Relaxed structures: P63/mmc MoSe2(0001) on P41212 SiO2(101)

9 cells of MoSe2(0001) on 2 of SiO2(101), with [11-20] along [1-1-1]; the film is strained by −0.2% and −1.7% in the plane and +0.8% along its normal. The learned potential PET-MAD placed the film on the substrate, for up to three pairs of terminations. DFT then relaxed up to 6 Å on each side of the interface, with the rest of the substrate held and the rest of the film rigid, and the same atoms of each slab alone.

The interface (36 Mo, 80 O, 72 Se and 40 Si atoms), relaxed in r2SCAN+rVV10:
228
Lattice="4.9536 8.4577 0 -4.9536 8.4577 0 0 0 60.48" pbc="T T F"
O -1.046 5.023 7.593
O -1.047 13.48 7.593
O -1.033 7.579 8.746
O 3.921 7.579 8.746
Si -0.746 5.911 8.808
Si -0.746 14.369 8.808
O 0.823 5.942 9.348
O 0.823 14.4 9.348
O -0.398 1.629 9.558
O -2.837 9.314 9.558
O 2.117 9.314 9.558
O -0.398 10.087 9.558
Si 1.109 2.041 9.665
Si 1.109 10.499 9.665
Si -1.317 8.712 9.794
Si 3.637 8.712 9.794
O 1.571 3.469 10.01
O 1.571 11.927 10.01
O -1.627 5.465 10.169
O -1.627 13.923 10.169
Si 1.78 5.123 10.302
Si 1.78 13.581 10.302
O -1.165 8.297 11.336
O 3.789 8.297 11.336
O 1.321 5.317 11.827
O 1.321 13.775 11.827
Si -0.966 8.776 12.874
Si 3.987 8.776 12.874
O -1.3 10.358 12.876
O 3.653 10.358 12.876
Si 0.964 4.868 13.316
O -4.385 8.535 13.305
O 0.569 8.535 13.305
Si 0.964 13.326 13.316
O -0.569 4.381 13.409
O -0.569 12.838 13.409
O 1.908 3.646 13.782
O 1.908 12.104 13.782
Si -1.513 3.158 13.875
O -1.908 7.95 13.886
O 3.046 7.95 13.886
Si -1.513 11.616 13.875
O 1.174 6.131 14.295
Si -3.441 7.708 14.32
Si 1.512 7.708 14.32
O 1.174 14.589 14.295
O -1.174 2.687 15.381
O -1.174 11.144 15.381
O -3.651 8.242 15.826
O 1.303 8.242 15.826
Si -0.964 3.22 16.887
O -1.302 4.797 16.911
Si -0.964 11.678 16.887
O -1.303 13.255 16.911
O 0.569 2.978 17.32
Si -3.989 7.77 17.331
Si 0.964 7.77 17.331
O 0.569 11.436 17.32
O -0.569 7.282 17.424
O -0.569 15.74 17.424
O -3.046 6.547 17.797
O 1.908 6.547 17.797
Si -1.513 6.06 17.89
Si 3.441 6.06 17.89
O -1.908 10.851 17.901
O 3.046 10.851 17.901
O -3.779 9.033 18.31
O 1.174 9.033 18.31
Si -3.441 10.61 18.335
Si 1.512 10.61 18.335
O -1.174 5.588 19.396
O -1.174 14.046 19.396
O 1.302 2.685 19.841
O 1.303 11.143 19.841
Si -0.964 6.121 20.902
O -1.302 7.698 20.926
O 3.651 7.698 20.926
Si -0.964 14.579 20.902
Si 0.964 2.213 21.346
O 0.569 5.88 21.336
Si 0.964 10.671 21.346
O 0.569 14.337 21.336
O -0.569 1.726 21.439
O -0.569 10.183 21.439
O -3.046 9.449 21.812
O 1.908 9.449 21.812
O -1.908 5.295 21.916
O 3.046 5.295 21.916
Si -1.513 8.961 21.906
Si 3.441 8.961 21.906
O 1.185 3.467 22.316
O 1.158 11.933 22.321
Si 1.507 5.041 22.362
Si 1.516 13.504 22.374
O -1.101 8.536 23.374
O 3.794 8.564 23.4
O 1.275 5.409 23.919
O 1.372 13.88 23.942
O 1.044 8.18 24.794
O -3.963 8.287 24.766
Si -0.488 8.638 24.853
Si 4.412 8.763 24.874
O -0.758 1.888 25.31
O -0.646 10.246 25.287
Si 1.309 4.959 25.471
Si 1.351 13.484 25.514
O -2.625 12.111 25.609
O -1.453 7.743 25.75
Si -1.14 11.637 25.763
O 2.358 12.236 25.847
O -0.127 12.826 25.837
O 3.519 7.867 25.85
O -0.1 4.363 25.994
Si -3.052 7.931 26.116
Si -1.142 3.169 26.166
Si 1.912 7.822 26.179
O 1.716 6.185 26.383
O -3.429 6.323 26.42
O -3.324 9.075 27.129
O 1.389 8.779 27.28
Se -0.336 2.13 29.155
Se -0.307 7.712 29.247
Se -1.925 10.575 29.209
Se 1.347 10.584 29.247
Se -1.952 4.912 29.256
Se 1.366 4.909 29.262
Se -3.62 7.696 29.319
Se 3.03 7.697 29.277
Se -0.297 13.376 29.27
Mo -0.304 3.965 30.889
Mo -1.948 6.791 30.94
Mo 1.351 6.796 30.916
Mo -3.602 9.625 30.863
Mo -0.293 9.612 30.886
Mo 3.001 9.623 30.871
Mo -1.941 12.428 30.922
Mo 1.354 12.44 30.937
Mo -0.3 15.237 30.976
Se -0.297 2.082 32.541
Se -1.931 4.898 32.593
Se 1.345 4.899 32.573
Se -0.294 7.742 32.585
Se -3.592 7.763 32.597
Se 2.99 7.753 32.589
Se -1.956 10.53 32.555
Se 1.359 10.534 32.566
Se -0.303 13.345 32.62
Se -0.277 3.961 35.829
Se -1.929 6.78 35.829
Se 1.374 6.78 35.829
Se -3.58 9.6 35.829
Se -0.277 9.6 35.829
Se 3.025 9.6 35.829
Se -1.928 12.419 35.829
Se 1.374 12.419 35.829
Se -0.277 15.238 35.829
Mo -0.277 2.076 37.5
Mo -1.928 4.895 37.5
Mo 1.374 4.895 37.5
Mo -3.58 7.714 37.5
Mo -0.277 7.714 37.5
Mo 3.025 7.714 37.5
Mo -1.928 10.534 37.5
Mo 1.374 10.534 37.5
Mo -0.277 13.353 37.5
Se -0.278 3.961 39.17
Se -1.93 6.78 39.17
Se 1.373 6.78 39.17
Se -3.581 9.599 39.17
Se -0.278 9.599 39.17
Se 3.024 9.599 39.17
Se -1.93 12.418 39.17
Se 1.373 12.418 39.17
Se -0.278 15.238 39.17
Se -0.271 2.079 42.441
Se -1.922 4.899 42.441
Se 1.38 4.899 42.441
Se -3.573 7.718 42.441
Se -0.271 7.718 42.441
Se 3.031 7.718 42.441
Se -1.922 10.537 42.441
Se 1.38 10.537 42.441
Se -0.271 13.356 42.441
Mo -0.271 3.965 44.11
Mo -1.922 6.784 44.11
Mo 1.38 6.784 44.11
Mo -3.574 9.603 44.11
Mo -0.271 9.603 44.11
Mo 3.031 9.603 44.11
Mo -1.922 12.422 44.11
Mo 1.38 12.422 44.11
Mo -0.271 15.242 44.11
Se -0.27 2.079 45.779
Se -1.921 4.899 45.779
Se 1.382 4.899 45.779
Se -3.572 7.718 45.779
Se -0.27 7.718 45.779
Se 3.033 7.718 45.779
Se -1.921 10.537 45.779
Se 1.382 10.537 45.779
Se -0.27 13.357 45.779
Se -0.271 3.962 49.069
Se -1.922 6.781 49.069
Se 1.38 6.781 49.069
Se -3.573 9.6 49.069
Se -0.271 9.6 49.069
Se 3.032 9.6 49.069
Se -1.922 12.419 49.069
Se 1.38 12.419 49.069
Se -0.271 15.239 49.069
Mo -0.271 2.076 50.729
Mo -1.922 4.895 50.729
Mo 1.381 4.895 50.729
Mo -3.573 7.715 50.729
Mo -0.271 7.715 50.729
Mo 3.032 7.715 50.729
Mo -1.922 10.534 50.729
Mo 1.381 10.534 50.729
Mo -0.271 13.353 50.729
Se -0.27 3.96 52.394
Se -1.922 6.779 52.394
Se 1.381 6.779 52.394
Se -3.573 9.599 52.394
Se -0.27 9.599 52.394
Se 3.032 9.599 52.394
Se -1.921 12.418 52.394
Se 1.381 12.418 52.394
Se -0.27 15.237 52.394

The strained slab of P63/mmc MoSe2(0001) alone (36 Mo and 72 Se atoms), relaxed in r2SCAN+rVV10:
108
Lattice="4.9536 8.4577 0 -4.9536 8.4577 0 0 0 38.4" pbc="T T F"
Se -0.361 1.856 7.621
Se -2.012 4.675 7.621
Se 1.29 4.675 7.621
Se -3.664 7.495 7.621
Se -0.361 7.495 7.621
Se 2.941 7.494 7.621
Se -2.012 10.314 7.621
Se 1.29 10.314 7.621
Se -0.361 13.133 7.621
Mo -0.361 3.741 9.287
Mo -2.012 6.56 9.287
Mo 1.29 6.56 9.287
Mo -3.663 9.379 9.287
Mo -0.361 9.379 9.287
Mo 2.941 9.379 9.287
Mo -2.012 12.199 9.287
Mo 1.29 12.198 9.287
Mo -0.361 15.018 9.287
Se -0.361 1.856 10.954
Se -2.012 4.675 10.954
Se 1.29 4.675 10.954
Se -3.664 7.495 10.954
Se -0.361 7.495 10.954
Se 2.941 7.495 10.954
Se -2.012 10.314 10.954
Se 1.29 10.314 10.954
Se -0.361 13.133 10.954
Se -0.362 3.738 14.223
Se -2.013 6.557 14.223
Se 1.289 6.557 14.223
Se -3.664 9.376 14.223
Se -0.362 9.376 14.223
Se 2.94 9.376 14.223
Se -2.013 12.196 14.223
Se 1.289 12.196 14.223
Se -0.362 15.015 14.223
Mo -0.362 1.853 15.894
Mo -2.013 4.672 15.894
Mo 1.289 4.672 15.894
Mo -3.664 7.491 15.894
Mo -0.362 7.491 15.894
Mo 2.941 7.491 15.894
Mo -2.013 10.31 15.894
Mo 1.289 10.31 15.894
Mo -0.362 13.13 15.894
Se -0.363 3.737 17.564
Se -2.014 6.557 17.564
Se 1.288 6.557 17.564
Se -3.666 9.376 17.564
Se -0.363 9.376 17.564
Se 2.939 9.376 17.564
Se -2.014 12.195 17.564
Se 1.288 12.195 17.564
Se -0.363 15.014 17.564
Se -0.356 1.856 20.835
Se -2.007 4.675 20.835
Se 1.296 4.675 20.835
Se -3.658 7.495 20.835
Se -0.356 7.495 20.835
Se 2.947 7.495 20.835
Se -2.007 10.314 20.835
Se 1.296 10.314 20.835
Se -0.356 13.133 20.835
Mo -0.356 3.741 22.504
Mo -2.007 6.561 22.504
Mo 1.295 6.561 22.504
Mo -3.658 9.38 22.504
Mo -0.356 9.38 22.504
Mo 2.947 9.38 22.504
Mo -2.007 12.199 22.504
Mo 1.295 12.199 22.504
Mo -0.356 15.018 22.504
Se -0.354 1.856 24.173
Se -2.006 4.676 24.173
Se 1.297 4.676 24.173
Se -3.657 7.495 24.173
Se -0.354 7.495 24.173
Se 2.948 7.495 24.173
Se -2.006 10.314 24.173
Se 1.297 10.314 24.173
Se -0.354 13.133 24.173
Se -0.356 3.738 27.463
Se -2.007 6.558 27.463
Se 1.296 6.558 27.463
Se -3.658 9.377 27.463
Se -0.356 9.377 27.463
Se 2.947 9.377 27.463
Se -2.007 12.196 27.463
Se 1.296 12.196 27.463
Se -0.355 15.015 27.463
Mo -0.355 1.853 29.123
Mo -2.007 4.672 29.123
Mo 1.296 4.672 29.123
Mo -3.658 7.491 29.123
Mo -0.355 7.491 29.123
Mo 2.947 7.491 29.123
Mo -2.007 10.31 29.123
Mo 1.296 10.31 29.123
Mo -0.355 13.13 29.123
Se -0.355 3.737 30.788
Se -2.006 6.556 30.788
Se 1.296 6.556 30.788
Se -3.657 9.375 30.788
Se -0.355 9.375 30.788
Se 2.947 9.375 30.788
Se -2.006 12.195 30.788
Se 1.296 12.195 30.788
Se -0.355 15.014 30.788
